Relaxed structures from a DFT study of these cases:
- a 2-atom Au cluster on Cu(100)
- a single Au adatom on Cu(100)
- a 3-atom Au cluster on Cu(100)
- a 4-atom Au cluster on Cu(100)
- a 5-atom Au cluster on Cu(100)
- a 6-atom Au cluster on Cu(100)

They can include metastable forms and reference structures, such as a clean host or a free molecule. Learned potentials proposed many of the starting structures, and made any amorphous part.

A slab (Au2Cu80), relaxed in PBEsol with the first 32 atoms held:
82
Lattice="10.08 0 0 0 10.08 0 0 0 25.623" pbc="T T F"
Cu 0 0 2.002
Cu 2.52 0 2.002
Cu 5.04 0 2.002
Cu 7.56 0 2.002
Cu 0 2.52 2.002
Cu 2.52 2.52 2.002
Cu 5.04 2.52 2.002
Cu 7.56 2.52 2.002
Cu 0 5.04 2.002
Cu 2.52 5.04 2.002
Cu 5.04 5.04 2.002
Cu 7.56 5.04 2.002
Cu 0 7.56 2.002
Cu 2.52 7.56 2.002
Cu 5.04 7.56 2.002
Cu 7.56 7.56 2.002
Cu 1.26 1.26 3.783
Cu 3.78 1.26 3.783
Cu 6.3 1.26 3.783
Cu 8.82 1.26 3.783
Cu 1.26 3.78 3.783
Cu 3.78 3.78 3.783
Cu 6.3 3.78 3.783
Cu 8.82 3.78 3.783
Cu 1.26 6.3 3.783
Cu 3.78 6.3 3.783
Cu 6.3 6.3 3.783
Cu 8.82 6.3 3.783
Cu 1.26 8.82 3.783
Cu 3.78 8.82 3.783
Cu 6.3 8.82 3.783
Cu 8.82 8.82 3.783
Cu 0 0 5.567
Cu 2.52 0 5.566
Cu 7.559 -0.001 5.566
Cu -0.001 2.522 5.567
Cu 2.518 2.522 5.568
Cu 5.043 2.523 5.569
Cu 7.56 2.522 5.567
Cu 2.519 5.039 5.567
Cu 5.041 5.04 5.567
Cu 7.561 5.041 5.571
Cu 10.078 5.041 5.573
Cu 2.52 7.56 5.567
Cu 5.042 7.559 5.567
Cu 7.561 7.558 5.573
Cu 10.078 7.558 5.574
Cu 5.042 10.077 5.568
Cu 8.82 1.261 7.35
Cu 1.264 1.26 7.351
Cu 3.78 1.26 7.355
Cu 6.297 1.26 7.35
Cu 1.254 3.786 7.362
Cu 3.78 3.777 7.351
Cu 6.306 3.786 7.366
Cu 8.818 3.785 7.364
Cu 1.257 6.3 7.358
Cu 3.781 6.3 7.35
Cu 6.305 6.298 7.364
Cu 8.817 6.297 7.371
Cu 1.256 8.816 7.359
Cu 3.78 8.824 7.351
Cu 6.306 8.814 7.362
Cu 8.82 8.817 7.358
Cu 0.001 0.01 9.076
Cu 7.559 0.012 9.077
Cu 0.001 2.51 9.077
Cu 2.519 2.522 9.078
Cu 5.041 2.521 9.079
Cu 7.559 2.503 9.08
Cu 0.033 5.018 9.116
Cu 2.532 5.039 9.078
Cu 5.023 5.039 9.08
Cu 7.523 5.003 9.128
Cu 0.024 7.584 9.116
Cu 2.53 7.561 9.077
Cu 5.03 7.561 9.077
Cu 7.538 7.593 9.116
Cu 2.518 10.078 9.078
Cu 5.042 10.079 9.078
Au 8.808 6.288 10.87
Au 8.092 5.586 13.176

A slab (Au3Cu80), relaxed in r2SCAN+rVV10 with the first 32 atoms held:
83
Lattice="10.0709 0 0 0 10.0709 0 0 0 25.6" pbc="T T F"
Cu 0 0 2
Cu 2.518 0 2
Cu 5.035 0 2
Cu 7.553 0 2
Cu 0 2.518 2
Cu 2.518 2.518 2
Cu 5.035 2.518 2
Cu 7.553 2.518 2
Cu 0 5.035 2
Cu 2.518 5.035 2
Cu 5.035 5.035 2
Cu 7.553 5.035 2
Cu 0 7.553 2
Cu 2.518 7.553 2
Cu 5.035 7.553 2
Cu 7.553 7.553 2
Cu 1.259 1.259 3.78
Cu 3.777 1.259 3.78
Cu 6.294 1.259 3.78
Cu 8.812 1.259 3.78
Cu 1.259 3.777 3.78
Cu 3.777 3.777 3.78
Cu 6.294 3.777 3.78
Cu 8.812 3.777 3.78
Cu 1.259 6.294 3.78
Cu 3.777 6.294 3.78
Cu 6.294 6.294 3.78
Cu 8.812 6.294 3.78
Cu 1.259 8.812 3.78
Cu 3.777 8.812 3.78
Cu 6.294 8.812 3.78
Cu 8.812 8.812 3.78
Cu 0 2.515 5.561
Cu 2.518 2.515 5.561
Cu 5.033 2.515 5.562
Cu 7.555 2.515 5.562
Cu 0 5.038 5.561
Cu 2.518 5.038 5.561
Cu 5.033 5.038 5.562
Cu 7.555 5.038 5.562
Cu 0.001 7.558 5.566
Cu 2.517 7.558 5.566
Cu 5.029 7.559 5.567
Cu 7.56 7.559 5.567
Cu 0.001 10.066 5.566
Cu 2.517 10.066 5.566
Cu 5.029 10.066 5.567
Cu 7.56 10.066 5.567
Cu 1.259 1.25 7.343
Cu 6.294 1.261 7.339
Cu 1.259 3.777 7.334
Cu 3.774 3.777 7.345
Cu 6.294 3.777 7.34
Cu 8.815 3.777 7.345
Cu 1.259 6.304 7.343
Cu 6.294 6.293 7.34
Cu 6.294 8.812 7.338
Cu 3.766 1.251 7.357
Cu 8.822 1.251 7.357
Cu 3.766 6.303 7.357
Cu 8.822 6.303 7.357
Cu 1.259 8.812 7.375
Cu 3.751 8.812 7.386
Cu 8.838 8.812 7.386
Cu 5.057 -0.001 9.077
Cu 7.532 -0.001 9.077
Cu 5.045 2.518 9.07
Cu 7.544 2.518 9.07
Cu 2.553 2.557 9.097
Cu 10.035 2.557 9.097
Cu 2.553 4.997 9.097
Cu 5.045 5.035 9.07
Cu 7.544 5.035 9.07
Cu 10.035 4.997 9.096
Cu 5.057 7.554 9.077
Cu 7.532 7.554 9.077
Cu 2.569 0.022 9.163
Cu 10.019 0.022 9.163
Cu 2.569 7.531 9.163
Cu 10.02 7.531 9.163
Au 1.259 1.431 10.937
Au 1.259 6.122 10.938
Au 1.259 8.812 11.013

A slab (Au3Cu80), relaxed in r2SCAN+rVV10 with the first 32 atoms held:
83
Lattice="10.0709 0 0 0 10.0709 0 0 0 25.6" pbc="T T F"
Cu 0 0 2
Cu 2.518 0 2
Cu 5.035 0 2
Cu 7.553 0 2
Cu 0 2.518 2
Cu 2.518 2.518 2
Cu 5.035 2.518 2
Cu 7.553 2.518 2
Cu 0 5.035 2
Cu 2.518 5.035 2
Cu 5.035 5.035 2
Cu 7.553 5.035 2
Cu 0 7.553 2
Cu 2.518 7.553 2
Cu 5.035 7.553 2
Cu 7.553 7.553 2
Cu 1.259 1.259 3.78
Cu 3.777 1.259 3.78
Cu 6.294 1.259 3.78
Cu 8.812 1.259 3.78
Cu 1.259 3.777 3.78
Cu 3.777 3.777 3.78
Cu 6.294 3.777 3.78
Cu 8.812 3.777 3.78
Cu 1.259 6.294 3.78
Cu 3.777 6.294 3.78
Cu 6.294 6.294 3.78
Cu 8.812 6.294 3.78
Cu 1.259 8.812 3.78
Cu 3.777 8.812 3.78
Cu 6.294 8.812 3.78
Cu 8.812 8.812 3.78
Cu 5.034 0 5.564
Cu 2.521 2.514 5.561
Cu 5.036 2.515 5.56
Cu 7.55 2.517 5.563
Cu 10.07 2.519 5.563
Cu 0.001 5.038 5.563
Cu 2.521 5.04 5.569
Cu 5.034 5.038 5.567
Cu 7.55 5.039 5.562
Cu 0.003 7.552 5.559
Cu 2.518 7.555 5.564
Cu 5.036 7.553 5.56
Cu 7.551 7.555 5.566
Cu 0.004 10.068 5.561
Cu 2.522 10.067 5.57
Cu 7.549 10.068 5.569
Cu 1.259 1.259 7.34
Cu 3.773 3.78 7.34
Cu 6.29 3.781 7.343
Cu 8.815 3.774 7.343
Cu 8.807 6.299 7.343
Cu 8.809 8.816 7.339
Cu 3.785 1.247 7.357
Cu 6.292 1.248 7.358
Cu 8.808 1.258 7.352
Cu 1.26 3.781 7.352
Cu 1.27 6.297 7.358
Cu 3.781 6.309 7.361
Cu 6.283 6.306 7.364
Cu 1.271 8.803 7.356
Cu 3.784 8.804 7.364
Cu 6.28 8.808 7.361
Cu 2.469 0.048 9.102
Cu 7.604 0.035 9.112
Cu 0.002 2.516 9.075
Cu 2.519 2.515 9.076
Cu 5.035 2.529 9.076
Cu 7.549 2.533 9.073
Cu 2.482 4.985 9.112
Cu 5.065 4.979 9.111
Cu 7.562 5.027 9.07
Cu 10.056 5.04 9.073
Cu 7.61 7.524 9.111
Cu 10.06 7.553 9.076
Cu 0.003 10.069 9.076
Cu 5.039 0.07 9.155
Cu 5.06 7.529 9.159
Cu 2.447 7.55 9.155
Au 3.767 6.161 10.931
Au 6.428 8.822 10.931
Au 3.658 8.931 10.972

A slab (Au3Cu80), relaxed in r2SCAN+rVV10 with the first 32 atoms held:
83
Lattice="10.0709 0 0 0 10.0709 0 0 0 25.6" pbc="T T F"
Cu 0 0 2
Cu 2.518 0 2
Cu 5.035 0 2
Cu 7.553 0 2
Cu 0 2.518 2
Cu 2.518 2.518 2
Cu 5.035 2.518 2
Cu 7.553 2.518 2
Cu 0 5.035 2
Cu 2.518 5.035 2
Cu 5.035 5.035 2
Cu 7.553 5.035 2
Cu 0 7.553 2
Cu 2.518 7.553 2
Cu 5.035 7.553 2
Cu 7.553 7.553 2
Cu 1.259 1.259 3.78
Cu 3.777 1.259 3.78
Cu 6.294 1.259 3.78
Cu 8.812 1.259 3.78
Cu 1.259 3.777 3.78
Cu 3.777 3.777 3.78
Cu 6.294 3.777 3.78
Cu 8.812 3.777 3.78
Cu 1.259 6.294 3.78
Cu 3.777 6.294 3.78
Cu 6.294 6.294 3.78
Cu 8.812 6.294 3.78
Cu 1.259 8.812 3.78
Cu 3.777 8.812 3.78
Cu 6.294 8.812 3.78
Cu 8.812 8.812 3.78
Cu 2.518 0 5.566
Cu 5.037 -0.001 5.566
Cu 7.553 0 5.56
Cu 10.069 0.001 5.565
Cu 0.001 2.517 5.57
Cu 2.517 2.519 5.566
Cu 5.036 2.518 5.562
Cu 7.548 2.518 5.564
Cu 0 5.041 5.564
Cu 2.518 5.036 5.561
Cu 5.036 5.03 5.564
Cu 7.553 5.035 5.566
Cu -0.001 7.553 5.562
Cu 2.519 7.551 5.565
Cu 5.035 7.554 5.571
Cu 7.558 7.553 5.564
Cu 8.812 1.267 7.348
Cu 1.251 3.777 7.347
Cu 6.297 3.779 7.348
Cu 3.784 6.294 7.348
Cu 8.81 6.292 7.348
Cu 6.295 8.804 7.347
Cu 1.26 1.258 7.352
Cu 3.775 1.258 7.353
Cu 6.288 1.251 7.354
Cu 3.768 3.77 7.354
Cu 8.816 3.773 7.362
Cu 1.267 6.301 7.354
Cu 6.29 6.298 7.362
Cu 1.26 8.813 7.353
Cu 3.775 8.813 7.352
Cu 8.819 8.821 7.354
Cu 2.517 -0.001 9.085
Cu 5.078 0.012 9.109
Cu 7.553 0 9.077
Cu 5.04 2.522 9.073
Cu 7.538 2.516 9.08
Cu 10.044 2.547 9.128
Cu 2.53 2.561 9.109
Cu 2.518 5.035 9.077
Cu 5.034 5.02 9.08
Cu 7.553 5.036 9.081
Cu 0.001 5.052 9.08
Cu 2.504 7.51 9.109
Cu 5.065 7.527 9.128
Cu 10.066 7.549 9.074
Cu 7.569 7.555 9.08
Cu 10.027 10.058 9.109
Au 1.251 1.264 10.893
Au 3.782 8.804 10.893
Au 2.437 9.99 12.806

A slab (Au3Cu80), relaxed in RPBE with the first 32 atoms held:
83
Lattice="10.3891 0 0 0 10.3891 0 0 0 26.409" pbc="T T F"
Cu 0 0 2.063
Cu 2.598 0 2.063
Cu 5.194 0 2.063
Cu 7.792 0 2.063
Cu 0 2.598 2.063
Cu 2.598 2.598 2.063
Cu 5.194 2.598 2.063
Cu 7.792 2.598 2.063
Cu 0 5.194 2.063
Cu 2.598 5.194 2.063
Cu 5.194 5.194 2.063
Cu 7.792 5.194 2.063
Cu 0 7.792 2.063
Cu 2.598 7.792 2.063
Cu 5.194 7.792 2.063
Cu 7.792 7.792 2.063
Cu 1.299 1.299 3.9
Cu 3.896 1.299 3.9
Cu 6.493 1.299 3.9
Cu 9.091 1.299 3.9
Cu 1.299 3.896 3.9
Cu 3.896 3.896 3.9
Cu 6.493 3.896 3.9
Cu 9.091 3.896 3.9
Cu 1.299 6.493 3.9
Cu 3.896 6.493 3.9
Cu 6.493 6.493 3.9
Cu 9.091 6.493 3.9
Cu 1.299 9.091 3.9
Cu 3.896 9.091 3.9
Cu 6.493 9.091 3.9
Cu 9.091 9.091 3.9
Cu 0 2.596 5.733
Cu 2.598 2.596 5.733
Cu 5.189 2.596 5.736
Cu 7.797 2.596 5.736
Cu 0 5.196 5.734
Cu 2.598 5.196 5.734
Cu 5.189 5.197 5.736
Cu 7.797 5.197 5.736
Cu 0.001 7.796 5.736
Cu 2.597 7.796 5.736
Cu 5.186 7.797 5.74
Cu 7.801 7.797 5.74
Cu 0.001 10.385 5.736
Cu 2.597 10.385 5.736
Cu 5.186 10.384 5.74
Cu 7.801 10.384 5.739
Cu 1.299 1.287 7.561
Cu 3.878 1.289 7.587
Cu 6.493 1.301 7.56
Cu 9.109 1.289 7.587
Cu 1.299 3.896 7.563
Cu 3.882 3.896 7.58
Cu 6.493 3.896 7.561
Cu 9.105 3.896 7.58
Cu 1.299 6.505 7.561
Cu 3.878 6.503 7.587
Cu 6.493 6.491 7.56
Cu 9.109 6.503 7.587
Cu 1.299 9.091 7.595
Cu 3.861 9.091 7.617
Cu 6.493 9.091 7.557
Cu 9.125 9.091 7.616
Cu 5.215 -0.001 9.339
Cu 7.771 -0.001 9.339
Cu 5.203 2.598 9.334
Cu 7.784 2.598 9.334
Cu 5.203 5.194 9.334
Cu 7.784 5.194 9.334
Cu 5.215 7.793 9.339
Cu 7.771 7.793 9.339
Cu 2.638 0.017 9.446
Cu 10.349 0.017 9.446
Cu 2.62 2.629 9.382
Cu 10.366 2.629 9.382
Cu 2.62 5.163 9.382
Cu 10.366 5.163 9.382
Cu 2.638 7.775 9.446
Cu 10.349 7.775 9.446
Au 1.298 1.45 11.284
Au 1.298 6.342 11.284
Au 1.299 9.091 11.369

A slab (Au3Cu80), relaxed in PBEsol with the first 32 atoms held:
83
Lattice="10.08 0 0 0 10.08 0 0 0 25.623" pbc="T T F"
Cu 0 0 2.002
Cu 2.52 0 2.002
Cu 5.04 0 2.002
Cu 7.56 0 2.002
Cu 0 2.52 2.002
Cu 2.52 2.52 2.002
Cu 5.04 2.52 2.002
Cu 7.56 2.52 2.002
Cu 0 5.04 2.002
Cu 2.52 5.04 2.002
Cu 5.04 5.04 2.002
Cu 7.56 5.04 2.002
Cu 0 7.56 2.002
Cu 2.52 7.56 2.002
Cu 5.04 7.56 2.002
Cu 7.56 7.56 2.002
Cu 1.26 1.26 3.783
Cu 3.78 1.26 3.783
Cu 6.3 1.26 3.783
Cu 8.82 1.26 3.783
Cu 1.26 3.78 3.783
Cu 3.78 3.78 3.783
Cu 6.3 3.78 3.783
Cu 8.82 3.78 3.783
Cu 1.26 6.3 3.783
Cu 3.78 6.3 3.783
Cu 6.3 6.3 3.783
Cu 8.82 6.3 3.783
Cu 1.26 8.82 3.783
Cu 3.78 8.82 3.783
Cu 6.3 8.82 3.783
Cu 8.82 8.82 3.783
Cu 0 2.518 5.564
Cu 2.52 2.518 5.564
Cu 5.037 2.518 5.564
Cu 7.563 2.518 5.564
Cu 0 5.042 5.565
Cu 2.52 5.042 5.565
Cu 5.037 5.043 5.565
Cu 7.563 5.043 5.564
Cu 0.002 7.564 5.569
Cu 2.519 7.564 5.569
Cu 5.033 7.565 5.569
Cu 7.567 7.565 5.569
Cu 0.002 10.076 5.569
Cu 2.519 10.076 5.569
Cu 5.033 10.075 5.569
Cu 7.567 10.075 5.569
Cu 1.26 1.251 7.347
Cu 6.3 1.262 7.34
Cu 1.26 3.78 7.34
Cu 3.776 3.78 7.348
Cu 6.3 3.78 7.341
Cu 8.824 3.78 7.348
Cu 1.26 6.309 7.347
Cu 6.3 6.298 7.34
Cu 6.3 8.82 7.338
Cu 3.769 1.252 7.359
Cu 8.831 1.252 7.359
Cu 3.769 6.308 7.359
Cu 8.831 6.308 7.359
Cu 1.26 8.82 7.377
Cu 3.755 8.82 7.386
Cu 8.845 8.82 7.386
Cu 5.062 -0.001 9.073
Cu 7.538 -0.001 9.073
Cu 5.049 2.52 9.068
Cu 7.551 2.521 9.068
Cu 2.555 2.557 9.101
Cu 10.045 2.557 9.101
Cu 2.554 5.003 9.101
Cu 5.049 5.04 9.068
Cu 7.551 5.04 9.068
Cu 10.046 5.003 9.101
Cu 5.061 7.561 9.073
Cu 7.539 7.561 9.073
Cu 2.572 0.02 9.162
Cu 10.028 0.02 9.162
Cu 2.572 7.54 9.162
Cu 10.028 7.54 9.162
Au 1.26 1.413 10.929
Au 1.26 6.147 10.93
Au 1.26 8.82 11.004

A slab (Au3Cu80), relaxed in RPBE with the first 32 atoms held:
83
Lattice="10.3891 0 0 0 10.3891 0 0 0 26.409" pbc="T T F"
Cu 0 0 2.063
Cu 2.598 0 2.063
Cu 5.194 0 2.063
Cu 7.792 0 2.063
Cu 0 2.598 2.063
Cu 2.598 2.598 2.063
Cu 5.194 2.598 2.063
Cu 7.792 2.598 2.063
Cu 0 5.194 2.063
Cu 2.598 5.194 2.063
Cu 5.194 5.194 2.063
Cu 7.792 5.194 2.063
Cu 0 7.792 2.063
Cu 2.598 7.792 2.063
Cu 5.194 7.792 2.063
Cu 7.792 7.792 2.063
Cu 1.299 1.299 3.9
Cu 3.896 1.299 3.9
Cu 6.493 1.299 3.9
Cu 9.091 1.299 3.9
Cu 1.299 3.896 3.9
Cu 3.896 3.896 3.9
Cu 6.493 3.896 3.9
Cu 9.091 3.896 3.9
Cu 1.299 6.493 3.9
Cu 3.896 6.493 3.9
Cu 6.493 6.493 3.9
Cu 9.091 6.493 3.9
Cu 1.299 9.091 3.9
Cu 3.896 9.091 3.9
Cu 6.493 9.091 3.9
Cu 9.091 9.091 3.9
Cu 2.598 0 5.735
Cu 5.197 0 5.737
Cu 7.792 0 5.732
Cu 10.387 0 5.737
Cu 0.002 2.596 5.742
Cu 2.597 2.599 5.737
Cu 5.196 2.598 5.735
Cu 7.786 2.597 5.736
Cu 0.001 5.2 5.736
Cu 2.598 5.195 5.732
Cu 5.194 5.189 5.737
Cu 7.792 5.194 5.74
Cu -0.001 7.791 5.734
Cu 2.598 7.79 5.737
Cu 5.193 7.793 5.742
Cu 7.797 7.793 5.736
Cu 1.304 1.293 7.574
Cu 3.892 1.295 7.579
Cu 6.483 1.286 7.581
Cu 9.094 1.307 7.573
Cu 1.291 3.893 7.572
Cu 3.884 3.886 7.581
Cu 6.497 3.899 7.57
Cu 9.101 3.886 7.592
Cu 1.311 6.504 7.581
Cu 3.904 6.497 7.573
Cu 6.483 6.503 7.593
Cu 9.087 6.49 7.569
Cu 1.303 9.094 7.578
Cu 3.89 9.096 7.574
Cu 6.49 9.082 7.572
Cu 9.101 9.103 7.581
Cu 7.792 0 9.341
Cu 5.199 2.602 9.336
Cu 7.778 2.596 9.345
Cu 0.002 5.209 9.345
Cu 2.597 5.194 9.341
Cu 5.193 5.181 9.345
Cu 7.792 5.195 9.349
Cu 7.806 7.794 9.345
Cu 10.384 7.787 9.335
Cu 2.597 -0.001 9.374
Cu 5.23 0.005 9.389
Cu 2.603 2.633 9.389
Cu 10.375 2.614 9.421
Cu 2.591 7.756 9.389
Cu 5.211 7.777 9.421
Cu 10.354 10.382 9.389
Au 1.306 1.291 11.242
Au 3.89 9.098 11.242
Au 2.591 10.382 13.22

A slab (Au3Cu80), relaxed in PBEsol with the first 32 atoms held:
83
Lattice="10.08 0 0 0 10.08 0 0 0 25.623" pbc="T T F"
Cu 0 0 2.002
Cu 2.52 0 2.002
Cu 5.04 0 2.002
Cu 7.56 0 2.002
Cu 0 2.52 2.002
Cu 2.52 2.52 2.002
Cu 5.04 2.52 2.002
Cu 7.56 2.52 2.002
Cu 0 5.04 2.002
Cu 2.52 5.04 2.002
Cu 5.04 5.04 2.002
Cu 7.56 5.04 2.002
Cu 0 7.56 2.002
Cu 2.52 7.56 2.002
Cu 5.04 7.56 2.002
Cu 7.56 7.56 2.002
Cu 1.26 1.26 3.783
Cu 3.78 1.26 3.783
Cu 6.3 1.26 3.783
Cu 8.82 1.26 3.783
Cu 1.26 3.78 3.783
Cu 3.78 3.78 3.783
Cu 6.3 3.78 3.783
Cu 8.82 3.78 3.783
Cu 1.26 6.3 3.783
Cu 3.78 6.3 3.783
Cu 6.3 6.3 3.783
Cu 8.82 6.3 3.783
Cu 1.26 8.82 3.783
Cu 3.78 8.82 3.783
Cu 6.3 8.82 3.783
Cu 8.82 8.82 3.783
Cu 2.52 0 5.568
Cu 5.041 -0.001 5.569
Cu 7.56 0 5.563
Cu 10.079 0.001 5.568
Cu 0.001 2.519 5.573
Cu 2.519 2.521 5.568
Cu 5.041 2.521 5.565
Cu 7.555 2.52 5.566
Cu 0 5.045 5.567
Cu 2.52 5.04 5.563
Cu 5.04 5.035 5.567
Cu 7.56 5.04 5.569
Cu -0.001 7.559 5.565
Cu 2.521 7.558 5.568
Cu 5.039 7.561 5.573
Cu 7.565 7.56 5.566
Cu 1.252 3.78 7.35
Cu 6.303 3.783 7.35
Cu 8.817 6.298 7.349
Cu 6.3 8.812 7.35
Cu 1.261 1.259 7.355
Cu 3.778 1.258 7.356
Cu 6.294 1.252 7.356
Cu 8.821 1.268 7.351
Cu 3.771 3.774 7.356
Cu 8.825 3.775 7.364
Cu 1.269 6.307 7.356
Cu 3.787 6.301 7.351
Cu 6.295 6.305 7.365
Cu 1.261 8.821 7.355
Cu 3.779 8.821 7.355
Cu 8.826 8.829 7.356
Cu 2.519 -0.001 9.086
Cu 5.082 0.011 9.111
Cu 7.56 0 9.076
Cu 5.045 2.525 9.071
Cu 7.546 2.519 9.078
Cu 10.056 2.547 9.134
Cu 2.531 2.562 9.111
Cu 2.52 5.04 9.076
Cu 5.039 5.026 9.079
Cu 7.56 5.04 9.08
Cu 0.001 5.055 9.079
Cu 2.507 7.518 9.111
Cu 5.067 7.536 9.134
Cu 7.575 7.561 9.079
Cu 10.075 7.555 9.071
Cu 10.038 10.067 9.111
Au 1.26 1.258 10.891
Au 3.778 8.82 10.891
Au 2.455 10.015 12.798

A slab (Au4Cu80), relaxed in r2SCAN+rVV10 with the first 32 atoms held:
84
Lattice="10.0709 0 0 0 10.0709 0 0 0 25.6" pbc="T T F"
Cu 0 0 2
Cu 2.518 0 2
Cu 5.035 0 2
Cu 7.553 0 2
Cu 0 2.518 2
Cu 2.518 2.518 2
Cu 5.035 2.518 2
Cu 7.553 2.518 2
Cu 0 5.035 2
Cu 2.518 5.035 2
Cu 5.035 5.035 2
Cu 7.553 5.035 2
Cu 0 7.553 2
Cu 2.518 7.553 2
Cu 5.035 7.553 2
Cu 7.553 7.553 2
Cu 1.259 1.259 3.78
Cu 3.777 1.259 3.78
Cu 6.294 1.259 3.78
Cu 8.812 1.259 3.78
Cu 1.259 3.777 3.78
Cu 3.777 3.777 3.78
Cu 6.294 3.777 3.78
Cu 8.812 3.777 3.78
Cu 1.259 6.294 3.78
Cu 3.777 6.294 3.78
Cu 6.294 6.294 3.78
Cu 8.812 6.294 3.78
Cu 1.259 8.812 3.78
Cu 3.777 8.812 3.78
Cu 6.294 8.812 3.78
Cu 8.812 8.812 3.78
Cu 0.004 2.52 5.56
Cu 2.518 2.518 5.562
Cu 5.032 2.517 5.564
Cu 7.554 2.522 5.56
Cu 0.006 5.04 5.563
Cu 2.52 5.04 5.565
Cu 5.032 5.043 5.567
Cu 7.55 5.04 5.565
Cu 0.006 7.55 5.569
Cu 2.52 7.548 5.564
Cu 5.032 7.55 5.568
Cu 7.547 7.547 5.562
Cu 0.003 10.069 5.565
Cu 2.518 10.07 5.559
Cu 5.033 10.067 5.564
Cu 7.552 10.07 5.557
Cu 3.768 1.252 7.347
Cu 6.294 1.264 7.333
Cu 8.816 1.254 7.344
Cu 1.272 3.785 7.349
Cu 3.781 3.785 7.339
Cu 8.809 3.776 7.333
Cu 8.817 6.301 7.341
Cu 6.288 8.803 7.344
Cu 8.815 8.815 7.338
Cu 1.261 1.251 7.351
Cu 6.285 3.785 7.358
Cu 1.28 6.298 7.382
Cu 3.773 6.297 7.382
Cu 6.273 6.289 7.375
Cu 1.268 8.807 7.351
Cu 3.768 8.805 7.351
Cu 5.086 0.037 9.082
Cu 7.547 0 9.069
Cu 10.02 0.036 9.108
Cu 2.512 0.055 9.138
Cu 2.481 2.492 9.091
Cu 5.072 2.476 9.095
Cu 7.565 2.515 9.067
Cu 10.061 2.533 9.065
Cu 7.579 5.039 9.073
Cu 10.054 5.027 9.07
Cu 10.016 7.524 9.113
Cu 7.561 7.553 9.075
Cu 2.472 5.008 9.163
Cu 5.091 5.016 9.164
Cu 2.5 7.547 9.159
Cu 5.098 7.574 9.153
Au 3.78 3.6 10.938
Au 1.124 8.827 10.93
Au 3.798 6.288 11.026
Au 3.898 8.989 10.986

A slab (Au4Cu80), relaxed in r2SCAN+rVV10 with the first 32 atoms held:
84
Lattice="10.0709 0 0 0 10.0709 0 0 0 25.6" pbc="T T F"
Cu 0 0 2
Cu 2.518 0 2
Cu 5.035 0 2
Cu 7.553 0 2
Cu 0 2.518 2
Cu 2.518 2.518 2
Cu 5.035 2.518 2
Cu 7.553 2.518 2
Cu 0 5.035 2
Cu 2.518 5.035 2
Cu 5.035 5.035 2
Cu 7.553 5.035 2
Cu 0 7.553 2
Cu 2.518 7.553 2
Cu 5.035 7.553 2
Cu 7.553 7.553 2
Cu 1.259 1.259 3.78
Cu 3.777 1.259 3.78
Cu 6.294 1.259 3.78
Cu 8.812 1.259 3.78
Cu 1.259 3.777 3.78
Cu 3.777 3.777 3.78
Cu 6.294 3.777 3.78
Cu 8.812 3.777 3.78
Cu 1.259 6.294 3.78
Cu 3.777 6.294 3.78
Cu 6.294 6.294 3.78
Cu 8.812 6.294 3.78
Cu 1.259 8.812 3.78
Cu 3.777 8.812 3.78
Cu 6.294 8.812 3.78
Cu 8.812 8.812 3.78
Cu 0.003 2.52 5.558
Cu 2.519 2.521 5.56
Cu 5.034 2.523 5.563
Cu 7.555 2.52 5.56
Cu 0.005 5.041 5.569
Cu 2.519 5.039 5.564
Cu 5.032 5.041 5.568
Cu 7.546 5.04 5.562
Cu 0.005 7.548 5.569
Cu 5.032 7.547 5.568
Cu 7.546 7.549 5.562
Cu 2.519 7.55 5.563
Cu 0.003 10.069 5.558
Cu 2.519 10.068 5.56
Cu 5.034 10.066 5.563
Cu 7.555 10.069 5.56
Cu 1.268 1.259 7.338
Cu 3.782 1.259 7.332
Cu 6.295 1.259 7.345
Cu 8.812 1.259 7.334
Cu 6.287 3.781 7.347
Cu 8.816 3.781 7.343
Cu 8.812 6.294 7.336
Cu 6.287 8.808 7.347
Cu 8.816 8.808 7.342
Cu 1.266 3.787 7.355
Cu 3.771 3.79 7.351
Cu 1.278 6.294 7.374
Cu 3.768 6.294 7.38
Cu 6.271 6.294 7.374
Cu 1.266 8.802 7.355
Cu 3.771 8.799 7.351
Cu 2.488 0.045 9.098
Cu 5.077 0.037 9.095
Cu 10.066 0.012 9.064
Cu 2.488 2.473 9.098
Cu 5.077 2.481 9.095
Cu 7.569 2.52 9.067
Cu 10.066 2.505 9.064
Cu 7.558 5.036 9.076
Cu 10.012 5.003 9.11
Cu 7.558 7.552 9.076
Cu 10.012 7.586 9.11
Cu 7.569 10.069 9.067
Cu 2.492 4.995 9.166
Cu 5.095 5.015 9.154
Cu 2.492 7.594 9.166
Cu 5.095 7.574 9.154
Au 3.795 3.595 10.942
Au 1.1 6.294 10.94
Au 3.795 8.994 10.942
Au 3.892 6.295 11.065
